Relaxed structures from a DFT study of Cu at the coincidence interface of Mo(001) with TiN(001)

They can include metastable forms and reference structures, such as a clean host or a free molecule. Learned potentials proposed many of the starting structures, and made any amorphous part.

A slab (CuMo74N36Ti36), relaxed in r2SCAN with the first 26 atoms held:
147
Lattice="6.3013 6.3013 0 -6.3013 6.3013 0 0 0 35.49" pbc="T T F"
Ti 0.128 2.231 12.841
N -2.032 6.373 12.768
Ti 2.118 4.221 12.874
Ti 0.077 6.375 12.884
Ti -2.03 8.482 12.884
Ti 2.101 8.51 12.869
Ti 0.106 10.506 12.869
Ti -2.035 4.213 12.968
N -4.114 4.291 12.956
N 0.045 4.298 12.969
N 4.235 4.281 12.975
N 2.178 6.338 12.975
Ti -4.191 6.37 12.968
Ti 4.269 6.372 12.971
N 0.043 8.448 12.971
N -4.107 8.45 12.969
N 0.029 0.049 13.082
N -2.054 2.132 13.082
Mo -3.588 4.816 15.112
Mo -0.289 4.812 15.117
Mo 2.977 5.08 15.126
Mo -3.592 8.115 15.117
Mo -0.277 8.128 15.126
Mo -0.518 1.585 15.201
Mo 3.044 7.966 15.172
Mo -0.438 11.449 15.172
Cu 0.497 2.597 4.596
N -2.049 4.262 6.506
N -4.143 6.356 6.507
N 0.061 6.364 6.499
N 4.257 6.361 6.519
N -2.042 8.467 6.498
N 2.158 8.461 6.529
N 0.055 10.564 6.53
N 0.017 2.122 6.581
Ti 0.058 4.286 6.593
N 2.183 4.286 6.566
Ti -2.047 6.359 6.643
Ti -4.12 8.463 6.593
Ti 0.054 0.054 6.675
Ti -2.05 2.159 6.675
Ti -4.14 4.265 6.681
Ti 4.256 4.265 6.679
Ti 2.162 6.36 6.679
Ti 0.053 8.458 6.675
N -2.044 6.362 8.641
N 0.057 0.06 8.69
N -2.043 2.161 8.69
Ti 0.068 2.172 8.701
N 2.158 2.159 8.653
Ti 2.143 4.246 8.69
N -4.139 4.267 8.682
Ti -2.035 4.257 8.667
N 0.055 4.262 8.653
N 4.259 4.261 8.679
Ti -4.148 6.371 8.668
Ti 0.061 6.353 8.676
N 2.157 6.363 8.68
Ti 4.261 6.365 8.699
Ti -2.053 8.466 8.676
N 0.054 8.459 8.668
Ti 2.153 8.471 8.703
Ti 0.066 10.558 8.703
Ti 0.041 0.06 10.833
Ti -2.044 2.144 10.835
N 0.058 2.163 10.804
N -2.042 4.249 10.831
Ti -4.119 4.286 10.788
Ti 0.038 4.276 10.793
N 2.156 4.259 10.808
Ti 4.254 4.294 10.81
Ti -2.057 6.348 10.797
N -4.156 6.363 10.831
N 0.065 6.362 10.81
Ti 2.19 6.358 10.808
Ti -4.129 8.444 10.793
Ti 0.044 8.45 10.765
N -2.044 8.471 10.81
N 2.159 8.463 10.814
N 0.058 10.564 10.813
N 4.263 6.367 10.855
Mo 1.242 3.347 16.615
Mo -1.913 6.491 16.564
Mo 1.224 6.498 16.614
Mo -1.907 9.628 16.611
Mo 1.232 9.637 16.626
Mo -1.909 3.365 16.652
Mo -5.04 6.496 16.652
Mo 4.383 6.487 16.806
Mo -3.48 4.924 18.234
Mo -0.338 4.931 18.23
Mo 2.801 4.906 18.233
Mo -3.475 8.068 18.232
Mo -0.343 8.061 18.227
Mo 2.795 8.078 18.247
Mo -0.325 1.779 18.258
Mo -0.327 11.201 18.25
Mo 1.24 3.344 19.793
Mo -1.911 3.352 19.804
Mo -5.054 6.493 19.8
Mo -1.912 6.495 19.769
Mo 1.231 6.491 19.797
Mo -1.915 9.637 19.788
Mo 1.238 9.644 19.807
Mo 4.39 6.492 19.854
Mo -0.336 1.769 21.393
Mo -3.486 4.918 21.382
Mo -0.337 4.92 21.38
Mo 2.812 4.916 21.385
Mo -3.486 8.068 21.384
Mo -0.341 8.067 21.375
Mo 2.814 8.069 21.384
Mo -0.335 11.217 21.39
Mo 1.238 3.345 22.943
Mo -5.064 6.492 22.945
Mo -1.914 3.342 22.96
Mo -1.911 6.493 22.95
Mo 1.239 6.496 22.977
Mo 4.389 6.493 22.976
Mo -1.912 9.644 22.955
Mo 1.238 9.641 22.98
Mo -0.358 1.769 24.528
Mo -3.484 4.903 24.528
Mo -0.341 4.936 24.527
Mo 2.814 4.931 24.525
Mo -3.464 8.067 24.528
Mo -0.328 8.067 24.511
Mo 2.802 8.069 24.512
Mo -0.339 11.203 24.528
Mo -1.934 3.334 26.143
Mo 1.239 3.354 26.066
Mo -5.063 6.482 26.066
Mo -1.893 6.503 26.14
Mo 4.366 6.503 26.144
Mo -1.89 9.634 26.138
Mo 1.237 6.511 26.177
Mo 1.238 9.626 26.179
Mo -0.466 8.068 27.526
Mo 2.932 8.068 27.525
Mo -0.247 1.771 27.649
Mo -0.27 4.828 27.593
Mo 2.742 4.816 27.595
Mo -3.555 5.012 27.595
Mo -3.573 8.067 27.648
Mo -0.269 11.316 27.596
Mo 1.236 3.359 28.992
Mo -5.062 6.479 28.99

A slab (CuMo74N36Ti36), relaxed in r2SCAN with the first 26 atoms held:
147
Lattice="6.3013 6.3013 0 -6.3013 6.3013 0 0 0 35.49" pbc="T T F"
Ti 0.128 2.231 12.841
N -2.032 6.373 12.768
Ti 2.118 4.221 12.874
Ti 0.077 6.375 12.884
Ti -2.03 8.482 12.884
Ti 2.101 8.51 12.869
Ti 0.106 10.506 12.869
Ti -2.035 4.213 12.968
N -4.114 4.291 12.956
N 0.045 4.298 12.969
N 4.235 4.281 12.975
N 2.178 6.338 12.975
Ti -4.191 6.37 12.968
Ti 4.269 6.372 12.971
N 0.043 8.448 12.971
N -4.107 8.45 12.969
N 0.029 0.049 13.082
N -2.054 2.132 13.082
Mo -3.588 4.816 15.112
Mo -0.289 4.812 15.117
Mo 2.977 5.08 15.126
Mo -3.592 8.115 15.117
Mo -0.277 8.128 15.126
Mo -0.518 1.585 15.201
Mo 3.044 7.966 15.172
Mo -0.438 11.449 15.172
Cu 1.082 9.497 4.37
N 0.055 2.159 6.541
N -2.041 4.257 6.495
N 2.158 4.262 6.522
N -4.148 6.364 6.495
N 0.06 6.36 6.501
N 4.258 6.362 6.518
N -2.046 8.466 6.5
Ti -4.148 4.257 6.58
Ti -2.044 6.362 6.638
N 2.194 8.429 6.602
Ti 0.062 8.467 6.567
N 0.023 10.599 6.603
Ti 0.055 0.06 6.685
Ti -2.044 2.16 6.684
Ti 0.052 4.266 6.678
Ti 4.256 4.263 6.679
Ti 2.16 6.359 6.679
Ti -4.14 8.457 6.678
N -2.044 6.361 8.637
N 0.057 8.462 8.649
N 0.057 0.061 8.692
N -2.043 2.161 8.691
Ti 0.065 2.169 8.72
Ti 2.145 4.249 8.691
N -4.143 4.263 8.66
Ti -2.055 4.258 8.663
N 0.049 4.266 8.674
N 4.258 4.261 8.68
Ti -4.148 6.351 8.664
Ti 0.06 6.376 8.673
N 2.157 6.362 8.68
Ti 4.259 6.363 8.698
N -4.139 8.455 8.674
Ti -2.029 8.465 8.672
Ti 2.14 8.478 8.702
Ti 0.073 10.545 8.702
Ti 0.04 0.059 10.831
Ti -2.045 2.144 10.834
N 0.057 2.162 10.81
N -2.045 4.249 10.831
Ti -4.121 4.284 10.802
Ti 0.035 4.282 10.777
N 2.155 4.259 10.808
Ti 4.255 4.294 10.81
Ti -2.056 6.349 10.796
N -4.156 6.36 10.831
N 0.064 6.365 10.81
Ti 2.19 6.359 10.809
Ti -4.123 8.441 10.777
N -2.041 8.47 10.81
Ti 0.047 8.453 10.785
N 2.159 8.464 10.816
N 0.058 10.564 10.815
N 4.263 6.367 10.855
Mo 1.242 3.348 16.616
Mo -1.913 6.491 16.564
Mo 1.224 6.499 16.614
Mo -1.906 9.629 16.611
Mo 1.232 9.637 16.626
Mo -1.909 3.366 16.652
Mo -5.04 6.496 16.652
Mo 4.383 6.487 16.806
Mo -3.48 4.925 18.235
Mo -0.338 4.931 18.23
Mo 2.801 4.907 18.233
Mo -3.475 8.068 18.232
Mo -0.343 8.061 18.228
Mo 2.795 8.079 18.247
Mo -0.325 1.779 18.258
Mo -0.327 11.201 18.25
Mo 1.24 3.344 19.794
Mo -1.911 3.352 19.804
Mo -5.054 6.493 19.801
Mo -1.912 6.495 19.77
Mo 1.231 6.491 19.797
Mo -1.915 9.637 19.788
Mo 1.238 9.644 19.807
Mo 4.39 6.493 19.854
Mo -0.336 1.769 21.393
Mo -3.486 4.919 21.382
Mo -0.337 4.92 21.381
Mo 2.812 4.916 21.385
Mo -3.486 8.068 21.384
Mo -0.341 8.068 21.375
Mo 2.814 8.07 21.384
Mo -0.335 11.218 21.391
Mo 1.238 3.345 22.943
Mo -5.064 6.492 22.945
Mo -1.913 3.342 22.96
Mo -1.911 6.493 22.95
Mo 1.24 6.497 22.977
Mo 4.389 6.493 22.976
Mo -1.912 9.645 22.955
Mo 1.238 9.641 22.98
Mo -0.358 1.769 24.529
Mo -3.484 4.903 24.528
Mo -0.341 4.936 24.527
Mo 2.814 4.932 24.525
Mo -3.464 8.067 24.528
Mo -0.328 8.068 24.511
Mo 2.802 8.069 24.512
Mo -0.339 11.203 24.528
Mo -1.934 3.334 26.143
Mo 1.239 3.354 26.066
Mo -5.063 6.482 26.066
Mo -1.892 6.503 26.14
Mo 4.366 6.503 26.144
Mo -1.89 9.634 26.138
Mo 1.237 6.511 26.177
Mo 1.239 9.627 26.179
Mo -0.466 8.069 27.526
Mo 2.931 8.069 27.524
Mo -0.247 1.772 27.649
Mo -0.27 4.829 27.593
Mo 2.743 4.816 27.595
Mo -3.554 5.013 27.595
Mo -3.573 8.068 27.648
Mo -0.268 11.316 27.596
Mo 1.236 3.359 28.992
Mo -5.062 6.48 28.99
